Relaxed structures: P-4m2 AlInAs2(100) [zincblende (110)] on Pnnm RuSb2(010)

3 cells of AlInAs2(100) on 4 of RuSb2(010), with [001] along [100]; the film is strained by +3.1% and +1.1% in the plane and −1.1% along its normal. The learned potential PET-MAD placed the film on the substrate, for up to three pairs of terminations. DFT then relaxed up to 6 Å on each side of the interface, with the rest of the substrate held and the rest of the film rigid, and the same atoms of each slab alone.

The interface (18 Al, 36 As, 18 In, 28 Ru and 56 Sb atoms), relaxed in r2SCAN+rVV10:
156
Lattice="0 5.9599 0 -12.8049 0 0 0 0 60.48" pbc="T T F"
Sb -11.205 4.1 7.062
Sb -8.004 4.1 7.062
Sb -4.803 4.1 7.062
Sb -1.602 4.1 7.062
Ru -9.602 5.875 8.2
Ru -6.401 5.875 8.2
Ru -3.2 5.875 8.2
Ru 0.001 5.875 8.2
Sb -11.202 1.877 8.976
Sb -8 1.877 8.976
Sb -4.799 1.877 8.976
Sb -1.598 1.877 8.976
Sb -9.605 4.862 10.504
Sb -6.404 4.862 10.504
Sb -3.203 4.862 10.504
Sb -0.002 4.862 10.504
Ru -11.207 2.97 11.418
Ru -8.006 2.97 11.418
Ru -4.805 2.97 11.418
Ru -1.604 2.97 11.418
Sb -9.604 1.085 12.37
Sb -6.403 1.085 12.37
Sb -3.201 1.085 12.37
Sb 0 1.085 12.37
Sb -11.204 4.065 13.823
Sb -8.003 4.065 13.823
Sb -4.802 4.065 13.823
Sb -1.601 4.065 13.823
Ru -9.604 0 14.771
Ru -6.403 0 14.771
Ru -3.201 0 14.771
Ru 0 0 14.771
Sb -11.204 1.895 15.719
Sb -8.003 1.895 15.719
Sb -4.802 1.895 15.719
Sb -1.601 1.895 15.719
Sb -9.604 4.875 17.171
Sb -6.403 4.875 17.171
Sb -3.201 4.875 17.171
Sb 0 4.875 17.171
Ru -11.204 2.98 18.119
Ru -8.003 2.98 18.119
Ru -4.802 2.98 18.119
Ru -1.601 2.98 18.119
Sb -9.604 1.085 19.067
Sb -6.403 1.085 19.067
Sb -3.201 1.085 19.067
Sb 0 1.085 19.067
Sb -11.204 4.065 20.519
Sb -8.003 4.065 20.519
Sb -4.802 4.065 20.519
Sb -1.601 4.065 20.519
Ru -9.604 0 21.467
Ru -6.403 0 21.467
Ru -3.201 0 21.467
Ru 0 0 21.467
Sb -11.204 1.895 22.415
Sb -8.003 1.895 22.415
Sb -4.802 1.895 22.415
Sb -1.601 1.895 22.415
Sb -9.604 4.875 23.867
Sb -6.403 4.875 23.867
Sb -3.201 4.875 23.867
Sb 0 4.875 23.867
Ru -11.216 2.98 24.799
Ru -7.991 2.975 24.796
Ru -4.793 2.994 24.822
Ru -1.603 2.995 24.825
Sb -9.601 1.096 25.716
Sb -6.393 1.087 25.77
Sb -3.199 1.095 25.796
Sb -0.007 1.09 25.777
Sb -8.008 4.046 27.176
Sb -11.191 4.075 27.17
Sb -4.817 4.122 27.226
Sb -1.581 4.126 27.236
Ru -9.584 0.03 28.008
Ru -6.521 0.036 28.15
Ru -12.681 0.054 28.179
Ru -3.206 0.068 28.239
Sb -4.891 1.921 29.047
Sb -11.097 1.932 29.053
Sb -8.07 1.913 29.097
Sb -1.526 1.924 29.065
As -7.409 5.054 30.543
As -11.961 5.062 30.574
As -3.262 5.071 30.638
Al -9.715 3.735 30.84
Al -5.308 3.706 31.042
Al -1.224 3.709 31.076
In -11.816 0.725 32.707
In -7.54 0.729 32.68
In -3.273 0.688 32.783
As -9.679 2.33 32.871
As -5.397 2.265 32.989
As -1.15 2.26 33.012
As -11.79 5.075 34.839
As -7.548 5.084 34.827
Al -9.666 3.726 34.912
Al -5.422 3.737 34.945
As -3.271 5.04 34.88
Al -1.119 3.742 34.953
In -11.797 0.734 36.944
In -7.529 0.734 36.944
In -3.261 0.734 36.944
As -9.664 2.313 36.944
As -5.395 2.313 36.944
As -1.127 2.313 36.944
Al -9.663 3.71 38.991
Al -5.395 3.71 38.991
Al -1.127 3.71 38.991
As -11.798 5.043 38.991
As -7.529 5.043 38.991
As -3.261 5.043 38.991
In -11.797 0.734 41.038
In -7.529 0.734 41.038
In -3.261 0.734 41.038
As -9.664 2.313 41.039
As -5.395 2.313 41.039
As -1.127 2.313 41.039
Al -9.663 3.71 43.086
Al -5.395 3.71 43.086
Al -1.127 3.71 43.086
As -11.798 5.043 43.086
As -7.529 5.043 43.086
As -3.261 5.043 43.086
In -11.797 0.734 45.133
In -7.529 0.734 45.133
In -3.261 0.734 45.133
As -9.664 2.313 45.133
As -5.395 2.313 45.133
As -1.127 2.313 45.133
Al -9.663 3.71 47.181
Al -5.395 3.71 47.181
Al -1.127 3.71 47.181
As -11.798 5.043 47.18
As -7.529 5.043 47.18
As -3.261 5.043 47.18
In -11.793 0.746 49.205
In -7.524 0.746 49.205
In -3.256 0.746 49.205
As -9.66 2.344 49.238
As -5.392 2.344 49.238
As -1.123 2.344 49.238
Al -9.661 3.715 51.333
Al -5.393 3.715 51.333
Al -1.124 3.715 51.333
As -11.796 5.038 51.288
As -7.528 5.038 51.288
As -3.259 5.038 51.288
In -11.8 1.17 52.839
In -7.532 1.17 52.839
In -3.263 1.17 52.839
As -9.666 2.514 53.476
As -5.397 2.514 53.476
As -1.129 2.514 53.476

The strained slab of P-4m2 AlInAs2(100) [zincblende (110)] alone (18 Al, 36 As and 18 In atoms), relaxed in r2SCAN+rVV10:
72
Lattice="0 5.9599 0 -12.8049 0 0 0 0 36" pbc="T T F"
As -11.789 5.157 6.516
As -7.521 5.158 6.516
As -3.252 5.157 6.516
Al -9.655 4.102 7.256
Al -5.386 4.102 7.256
Al -1.118 4.102 7.256
In -11.788 0.694 8.714
In -7.52 0.694 8.714
In -3.251 0.694 8.714
As -9.654 2.272 8.871
As -5.386 2.272 8.871
As -1.117 2.272 8.871
As -11.79 5.054 10.85
As -7.521 5.054 10.85
As -3.253 5.054 10.85
Al -9.655 3.705 10.906
Al -5.387 3.705 10.906
Al -1.119 3.705 10.906
In -11.79 0.721 12.93
In -7.522 0.721 12.93
In -3.254 0.721 12.93
As -9.657 2.3 12.93
As -5.388 2.3 12.93
As -1.12 2.3 12.93
Al -9.656 3.697 14.977
Al -5.388 3.697 14.977
Al -1.119 3.697 14.977
As -11.791 5.03 14.977
As -7.522 5.03 14.977
As -3.254 5.03 14.977
In -11.79 0.721 17.024
In -7.522 0.721 17.024
In -3.254 0.721 17.024
As -9.657 2.3 17.025
As -5.388 2.3 17.025
As -1.12 2.3 17.025
Al -9.656 3.697 19.072
Al -5.388 3.697 19.072
Al -1.119 3.697 19.072
As -11.791 5.03 19.072
As -7.522 5.03 19.072
As -3.254 5.03 19.072
In -11.79 0.721 21.119
In -7.522 0.721 21.119
In -3.254 0.721 21.119
As -9.657 2.3 21.119
As -5.388 2.3 21.119
As -1.12 2.3 21.119
Al -9.656 3.697 23.166
Al -5.388 3.697 23.166
Al -1.119 3.697 23.166
As -11.791 5.03 23.166
As -7.522 5.03 23.166
As -3.254 5.03 23.166
In -11.786 0.734 25.191
In -7.517 0.734 25.191
In -3.249 0.734 25.191
As -9.653 2.331 25.224
As -5.385 2.331 25.224
As -1.116 2.331 25.224
Al -9.654 3.702 27.318
Al -5.386 3.702 27.318
Al -1.117 3.702 27.318
As -11.789 5.026 27.274
As -7.521 5.026 27.274
As -3.252 5.026 27.274
In -11.793 1.157 28.825
In -7.524 1.157 28.825
In -3.256 1.157 28.825
As -9.659 2.502 29.462
As -5.39 2.502 29.462
As -1.122 2.502 29.462

The interface (18 Al, 36 As, 18 In, 28 Ru and 56 Sb atoms), relaxed in r2SCAN+rVV10:
156
Lattice="0 5.9599 0 -12.8049 0 0 0 0 60.48" pbc="T T F"
Sb -11.205 4.1 6.955
Sb -8.004 4.1 6.955
Sb -4.803 4.1 6.955
Sb -1.602 4.1 6.955
Ru -9.602 5.875 8.094
Ru -6.401 5.875 8.094
Ru -3.2 5.875 8.094
Ru 0.001 5.875 8.094
Sb -11.202 1.877 8.87
Sb -8 1.877 8.87
Sb -4.799 1.877 8.87
Sb -1.598 1.877 8.87
Sb -9.605 4.862 10.397
Sb -6.404 4.862 10.397
Sb -3.203 4.862 10.397
Sb -0.002 4.862 10.397
Ru -11.207 2.97 11.312
Ru -8.006 2.97 11.312
Ru -4.805 2.97 11.312
Ru -1.604 2.97 11.312
Sb -9.604 1.085 12.264
Sb -6.403 1.085 12.264
Sb -3.201 1.085 12.264
Sb 0 1.085 12.264
Sb -11.204 4.065 13.716
Sb -8.003 4.065 13.716
Sb -4.802 4.065 13.716
Sb -1.601 4.065 13.716
Ru -9.604 0 14.664
Ru -6.403 0 14.664
Ru -3.201 0 14.664
Ru 0 0 14.664
Sb -11.204 1.895 15.612
Sb -8.003 1.895 15.612
Sb -4.802 1.895 15.612
Sb -1.601 1.895 15.612
Sb -9.604 4.875 17.065
Sb -6.403 4.875 17.065
Sb -3.201 4.875 17.065
Sb 0 4.875 17.065
Ru -11.204 2.98 18.012
Ru -8.003 2.98 18.012
Ru -4.802 2.98 18.012
Ru -1.601 2.98 18.012
Sb -9.604 1.085 18.96
Sb -6.403 1.085 18.96
Sb -3.201 1.085 18.96
Sb 0 1.085 18.96
Sb -11.204 4.065 20.413
Sb -8.003 4.065 20.413
Sb -4.802 4.065 20.413
Sb -1.601 4.065 20.413
Ru -9.604 0 21.361
Ru -6.403 0 21.361
Ru -3.201 0 21.361
Ru 0 0 21.361
Sb -11.204 1.895 22.308
Sb -8.003 1.895 22.308
Sb -4.802 1.895 22.308
Sb -1.601 1.895 22.308
Sb -9.604 4.875 23.761
Sb -6.403 4.875 23.761
Sb -3.201 4.875 23.761
Sb 0 4.875 23.761
Ru -11.199 3.004 24.724
Ru -8.011 2.99 24.711
Ru -4.795 2.971 24.693
Ru -1.588 2.993 24.715
Sb -6.391 1.09 25.621
Sb -3.196 1.083 25.633
Sb -12.794 1.102 25.665
Sb -9.608 1.104 25.661
Sb -4.808 4.009 27.089
Sb -7.996 4.143 27.064
Sb -1.605 4.138 27.089
Sb -11.19 4.159 27.138
Ru -6.34 0.019 27.942
Ru -3.3 5.947 27.98
Ru -9.527 0.074 28.1
Ru -0.018 0.054 28.106
Sb -7.855 1.933 28.846
Sb -1.722 1.881 28.842
Sb -11.182 1.907 28.924
Sb -4.8 1.839 29.071
In -4.478 4.888 30.393
In -9.153 4.998 30.543
In -0.262 4.974 30.55
As -6.981 3.395 30.922
As -2.326 3.254 31.014
As -11.102 3.226 31.147
As -4.681 0.387 32.688
As -8.944 0.41 32.818
As -0.391 0.367 32.844
Al -6.825 1.762 32.823
Al -2.514 1.679 32.907
Al -11.079 1.671 33.015
In -4.671 4.736 34.812
As -6.772 3.115 34.889
As -2.557 3.12 34.907
In -8.893 4.696 34.852
In -0.411 4.666 34.875
As -11.052 3.154 34.957
As -8.927 0.372 36.928
As -4.659 0.372 36.928
As -0.39 0.372 36.928
Al -11.061 1.705 36.928
Al -6.793 1.705 36.928
Al -2.524 1.705 36.928
As -11.062 3.102 38.976
As -6.793 3.102 38.976
As -2.525 3.102 38.976
In -8.927 4.681 38.975
In -4.658 4.681 38.975
In -0.39 4.681 38.975
As -8.927 0.372 41.023
As -4.659 0.372 41.023
As -0.39 0.372 41.023
Al -11.061 1.705 41.023
Al -6.793 1.705 41.023
Al -2.524 1.705 41.023
As -11.062 3.102 43.07
As -6.793 3.102 43.07
As -2.525 3.102 43.07
In -8.927 4.681 43.07
In -4.658 4.681 43.07
In -0.39 4.681 43.07
As -8.927 0.372 45.117
As -4.659 0.372 45.117
As -0.39 0.372 45.117
Al -11.061 1.705 45.118
Al -6.793 1.705 45.118
Al -2.524 1.705 45.118
As -11.062 3.102 47.165
As -6.793 3.102 47.165
As -2.525 3.102 47.165
In -8.927 4.681 47.164
In -4.658 4.681 47.164
In -0.39 4.681 47.164
As -8.927 0.354 49.234
As -4.659 0.354 49.234
As -0.391 0.354 49.234
Al -11.061 1.692 49.188
Al -6.793 1.692 49.188
Al -2.525 1.692 49.188
As -11.061 3.13 51.214
As -6.793 3.13 51.214
As -2.524 3.13 51.214
In -8.925 4.711 51.365
In -4.657 4.711 51.365
In -0.388 4.711 51.365
Al -11.066 1.322 52.846
Al -6.797 1.322 52.846
Al -2.529 1.322 52.846
As -8.932 0.255 53.557
As -4.664 0.255 53.557
As -0.396 0.255 53.557

The strained slab of P-4m2 AlInAs2(100) [zincblende (110)] alone (18 Al, 36 As and 18 In atoms), relaxed in r2SCAN+rVV10:
72
Lattice="0 5.9599 0 -12.8049 0 0 0 0 36" pbc="T T F"
As -11.024 2.923 6.537
As -6.756 2.924 6.537
As -2.488 2.923 6.537
In -8.89 4.266 7.167
In -4.622 4.266 7.167
In -0.354 4.266 7.167
As -8.888 0.394 8.719
As -4.621 0.393 8.719
As -0.352 0.394 8.719
Al -11.023 1.73 8.685
Al -6.755 1.731 8.685
Al -2.486 1.73 8.685
As -11.022 3.095 10.783
As -6.754 3.095 10.783
As -2.486 3.095 10.783
In -8.888 4.687 10.799
In -4.62 4.686 10.799
In -0.351 4.686 10.799
As -8.889 0.387 12.836
As -4.621 0.387 12.836
As -0.353 0.387 12.836
Al -11.023 1.72 12.836
Al -6.755 1.72 12.836
Al -2.487 1.72 12.836
As -11.024 3.117 14.883
As -6.755 3.117 14.883
As -2.487 3.117 14.883
In -8.889 4.696 14.883
In -4.621 4.696 14.883
In -0.353 4.696 14.883
As -8.889 0.387 16.93
As -4.621 0.387 16.93
As -0.353 0.387 16.93
Al -11.023 1.72 16.931
Al -6.755 1.72 16.931
Al -2.487 1.72 16.931
As -11.024 3.117 18.978
As -6.755 3.117 18.978
As -2.487 3.117 18.978
In -8.889 4.696 18.977
In -4.621 4.696 18.977
In -0.353 4.696 18.977
As -8.889 0.387 21.025
As -4.621 0.387 21.025
As -0.353 0.387 21.025
Al -11.023 1.72 21.025
Al -6.755 1.72 21.025
Al -2.487 1.72 21.025
As -11.024 3.117 23.073
As -6.755 3.117 23.073
As -2.487 3.117 23.073
In -8.889 4.696 23.072
In -4.621 4.696 23.072
In -0.353 4.696 23.072
As -8.89 0.369 25.141
As -4.622 0.369 25.141
As -0.353 0.369 25.141
Al -11.024 1.707 25.096
Al -6.755 1.707 25.096
Al -2.487 1.707 25.096
As -11.023 3.145 27.122
As -6.755 3.145 27.122
As -2.487 3.145 27.122
In -8.888 4.726 27.273
In -4.619 4.726 27.273
In -0.351 4.726 27.273
Al -11.028 1.337 28.753
Al -6.76 1.337 28.753
Al -2.491 1.337 28.753
As -8.895 0.271 29.465
As -4.626 0.271 29.465
As -0.358 0.271 29.465
